Relaxed structures from a DFT study of anatase TiO2 with 1 La for Ti and 1 Ta for Ti in 16 formula units; lowest arrangement found, stress-free

They can include metastable forms, forms that only their symmetry keeps from distorting, and reference structures, such as a clean host or a free molecule. Many lattices were held, and may come from another functional. Learned potentials proposed many of the starting structures, and made any amorphous part.

A crystal, started in the anatase structure (1 La, 32 O, 1 Ta and 14 Ti atoms), loosely relaxed in PBEsol with the lattice free:
48
Lattice="7.5717 -0.0001 -0.018 -0.0003 7.5837 0.0108 -0.0244 0.0103 10.0522" pbc="T T T"
Ti 0.011 7.579 0.013
Ti 7.548 3.798 0.135
O 7.565 1.864 0.54
O 7.567 5.723 0.529
O 3.808 1.646 0.715
O 3.809 6.02 0.72
O 7.563 3.791 2.063
O 0.025 7.583 2.093
O 3.805 3.815 2.306
Ti 0.016 1.859 2.552
Ti 0.015 5.715 2.583
Ta 3.8 1.919 2.709
Ti 3.799 5.792 2.722
O 3.779 7.583 2.698
O 1.859 1.931 3.038
O 5.74 1.906 3.036
O 1.877 5.655 3.034
O 5.719 5.679 3.028
O 0.02 1.845 4.607
O 0.017 5.702 4.59
O 3.801 1.895 4.697
O 3.8 5.674 4.666
Ti 1.913 5.656 5.029
Ti 5.725 5.667 5.012
Ti 5.761 1.849 5.094
Ti 1.877 1.854 5.113
O 1.909 3.777 5.366
O 5.662 3.777 5.36
O 1.893 7.56 5.48
O 5.718 7.561 5.462
O 1.87 1.843 7.025
O 5.675 1.839 7.009
O 1.887 5.701 7.025
O 5.654 5.707 7.007
Ti 1.666 3.786 7.338
Ti 5.577 3.788 7.322
O 7.524 3.775 7.273
Ti 1.841 7.539 7.488
Ti 5.704 7.543 7.482
O 3.785 3.767 7.678
O -0.011 7.541 7.996
O 3.774 7.548 7.978
O 1.535 3.791 9.321
O 5.947 3.796 9.273
O 1.853 0.034 9.517
O 5.698 0.035 9.499
Ti 3.775 0.023 9.876
La 3.739 3.872 9.987

A crystal, started in the anatase structure (1 La, 32 O, 1 Ta and 14 Ti atoms), loosely relaxed in PBEsol with the lattice free:
48
Lattice="7.5969 0.0042 0.0069 0.0042 7.5614 0.0344 0.0082 0.045 9.9776" pbc="T T T"
La 3.792 7.472 0.141
O 7.591 1.947 0.48
O 7.58 5.712 0.459
O 3.78 2.172 0.821
O 3.783 5.256 0.814
O 7.584 0.034 1.978
O 7.579 3.811 2.015
O 3.783 7.552 2.443
Ti 7.581 1.915 2.527
Ta 7.581 5.701 2.539
Ti 3.782 1.769 2.755
Ti 3.782 5.431 2.784
O 3.785 3.732 2.907
O 1.834 1.873 3.02
O 5.731 1.869 3.024
O 1.857 5.692 3.047
O 5.708 5.699 3.053
O 7.579 2.01 4.548
O 7.58 5.669 4.579
O 3.785 1.81 4.71
O 3.783 5.779 4.748
Ti 1.838 1.953 4.995
Ti 5.696 1.953 5.002
Ti 1.878 5.73 5.096
Ti 5.661 5.73 5.102
O 1.767 0.042 5.394
O 5.815 0.043 5.402
O 1.885 3.819 5.445
O 5.679 3.821 5.453
O 1.832 1.945 6.985
O 5.757 1.944 6.992
O 1.912 5.679 7.028
O 5.666 5.683 7.038
Ti 1.971 0.065 7.361
Ti 5.788 0.059 7.369
Ti 1.881 3.802 7.446
Ti 5.709 3.801 7.453
O 3.793 7.56 7.678
O 7.595 7.427 7.806
O 3.792 3.74 7.903
O 7.59 3.822 7.919
O 1.745 0.285 9.278
O 5.848 0.308 9.302
O 1.874 3.828 9.445
O 5.709 3.825 9.451
Ti 7.593 0.086 9.825
Ti 3.791 3.751 9.851
Ti 7.592 3.795 9.907

A crystal, started in the anatase structure (1 La, 32 O, 1 Ta and 14 Ti atoms), loosely relaxed in PBEsol with the lattice free:
48
Lattice="7.6002 -0.0041 0.007 -0.0041 7.555 -0.0377 0.0085 -0.0488 9.9814" pbc="T T T"
La 3.801 0.075 0.075
O 7.59 1.848 0.365
O 0.001 5.6 0.405
O 3.793 2.29 0.74
O 3.789 5.374 0.761
O 7.597 7.538 1.909
O 7.593 3.718 1.955
O 3.796 -0.011 2.38
Ta 7.594 5.638 2.435
Ti 7.593 1.855 2.512
Ti 3.793 2.112 2.719
Ti 3.793 5.767 2.686
O 3.795 3.82 2.836
O 1.855 1.857 2.975
O 5.732 1.854 2.98
O 1.859 5.68 2.966
O 5.728 5.682 2.97
O 7.592 1.88 4.5
O 7.592 5.537 4.494
O 3.796 1.767 4.664
O 3.795 5.728 4.664
Ti 1.865 1.813 4.954
Ti 5.691 1.813 4.96
Ti 1.876 5.585 5.003
Ti 5.689 5.585 5.009
O 1.777 7.507 5.331
O 5.828 7.505 5.339
O 1.895 3.721 5.38
O 5.692 3.72 5.388
O 1.837 5.603 6.927
O 5.767 5.604 6.933
O 1.928 1.873 6.959
O 5.667 1.87 6.97
Ti 5.798 -0.036 7.34
Ti 1.979 7.514 7.295
Ti 1.89 3.711 7.385
Ti 5.717 3.712 7.392
O 3.803 -0.002 7.618
O 7.606 0.153 7.74
O 3.801 3.804 7.841
O 7.601 3.7 7.856
O 5.861 7.242 9.232
O 1.751 7.265 9.21
O 1.883 3.715 9.382
O 5.718 3.719 9.387
Ti 0.008 -0.039 9.777
Ti 7.602 3.667 9.838
Ti 3.8 3.788 9.787

A crystal, started in the anatase structure (LaTaTi14O32), relaxed in PBEsol with the lattice free:
{"group": "C2", "cell": {"a": 10.727, "b": 10.726, "c": 10.04, "beta": 90.35}, "sites": [["La", "2a", 0, 0.7466, 0], ["O", "4c", 0.0002, 0.7519, 0.7669], ["O", "4c", 0.0011, 0.2511, 0.2064], ["O", "4c", 0.0017, 0.4994, 0.6977], ["O", "4c", 0.0036, 0.0024, 0.3031], ["O", "4c", 0.1227, 0.1259, 0.0543], ["O", "4c", 0.1233, 0.8756, 0.5338], ["O", "4c", 0.1233, 0.1291, 0.4574], ["O", "4c", 0.1241, 0.3764, 0.5431], ["O", "4c", 0.1245, 0.3731, 0.9467], ["O", "4c", 0.1251, 0.6272, 0.4671], ["O", "4c", 0.1431, 0.8947, 0.9252], ["O", "4c", 0.1482, 0.6037, 0.0714], ["O", "4c", 0.247, 0.2523, 0.6975], ["O", "4c", 0.2477, 0.9978, 0.7268], ["O", "4c", 0.2498, 0.9996, 0.2082], ["O", "4c", 0.25, 0.7471, 0.6971], ["Ta", "2a", 0, 0.2505, 0], ["Ti", "2b", 0, 0.0038, 0.5], ["Ti", "2b", 0, 0.5063, 0.5], ["Ti", "4c", 0.1175, 0.8694, 0.7303], ["Ti", "4c", 0.1237, 0.3755, 0.7361], ["Ti", "4c", 0.1257, 0.1262, 0.2633], ["Ti", "4c", 0.1399, 0.6116, 0.2701], ["Ti", "4c", 0.248, 0.9986, 0.0147], ["Ti", "4c", 0.2488, 0.7541, 0.4994]]}

A crystal, started in the anatase structure (LaTaTi14O32), relaxed in r2SCAN+rVV10 with the lattice free:
{"group": "C2", "cell": {"a": 10.738, "b": 10.737, "c": 10.029, "beta": 90.33}, "sites": [["La", "2a", 0, 0.7451, 0], ["O", "4c", 0.0004, 0.7521, 0.2347], ["O", "4c", 0.0014, 0.4995, 0.6981], ["O", "4c", 0.0016, 0.2515, 0.2067], ["O", "4c", 0.0035, 0.0029, 0.3028], ["O", "4c", 0.1224, 0.1257, 0.0541], ["O", "4c", 0.1229, 0.8756, 0.5333], ["O", "4c", 0.1234, 0.1294, 0.4576], ["O", "4c", 0.1241, 0.3767, 0.5428], ["O", "4c", 0.1246, 0.3727, 0.9471], ["O", "4c", 0.1253, 0.6274, 0.4676], ["O", "4c", 0.1428, 0.8946, 0.9253], ["O", "4c", 0.1492, 0.6029, 0.0718], ["O", "4c", 0.2464, 0.2521, 0.6977], ["O", "4c", 0.2474, 0.9976, 0.7256], ["O", "4c", 0.2497, 0.7472, 0.6975], ["O", "4c", 0.2499, 0.9995, 0.2086], ["Ta", "2a", 0, 0.2504, 0], ["Ti", "2b", 0, 0.0044, 0.5], ["Ti", "2b", 0, 0.5069, 0.5], ["Ti", "4c", 0.1169, 0.8695, 0.7301], ["Ti", "4c", 0.1234, 0.3755, 0.7361], ["Ti", "4c", 0.1259, 0.1265, 0.2632], ["Ti", "4c", 0.1407, 0.6113, 0.2704], ["Ti", "4c", 0.2474, 0.9981, 0.0148], ["Ti", "4c", 0.2487, 0.7546, 0.4995]]}

A crystal, started in the anatase structure (LaTaTi14O32), relaxed in LDA with the lattice free:
{"group": "C2", "cell": {"a": 10.639, "b": 10.637, "c": 9.961, "beta": 90.32}, "sites": [["La", "2a", 0, 0.7458, 0], ["O", "4c", 0.0008, 0.7511, 0.2337], ["O", "4c", 0.0013, 0.2515, 0.2067], ["O", "4c", 0.0018, 0.4997, 0.6979], ["O", "4c", 0.0037, 0.0024, 0.3029], ["O", "4c", 0.1227, 0.1255, 0.0547], ["O", "4c", 0.1232, 0.1294, 0.4577], ["O", "4c", 0.1234, 0.8759, 0.5335], ["O", "4c", 0.1239, 0.3764, 0.5427], ["O", "4c", 0.125, 0.3732, 0.9463], ["O", "4c", 0.1253, 0.6272, 0.4673], ["O", "4c", 0.1425, 0.8944, 0.9249], ["O", "4c", 0.1486, 0.6036, 0.0718], ["O", "4c", 0.2469, 0.2524, 0.6976], ["O", "4c", 0.2476, 0.9974, 0.727], ["O", "4c", 0.2495, 0.7469, 0.6974], ["O", "4c", 0.2497, 0.9996, 0.2086], ["Ta", "2a", 0, 0.2506, 0], ["Ti", "2b", 0, 0.0037, 0.5], ["Ti", "2b", 0, 0.5057, 0.5], ["Ti", "4c", 0.1178, 0.8699, 0.7301], ["Ti", "4c", 0.1239, 0.3757, 0.7363], ["Ti", "4c", 0.1258, 0.1263, 0.2632], ["Ti", "4c", 0.1391, 0.6126, 0.2702], ["Ti", "4c", 0.2476, 0.9984, 0.0146], ["Ti", "4c", 0.2489, 0.7538, 0.4995]]}
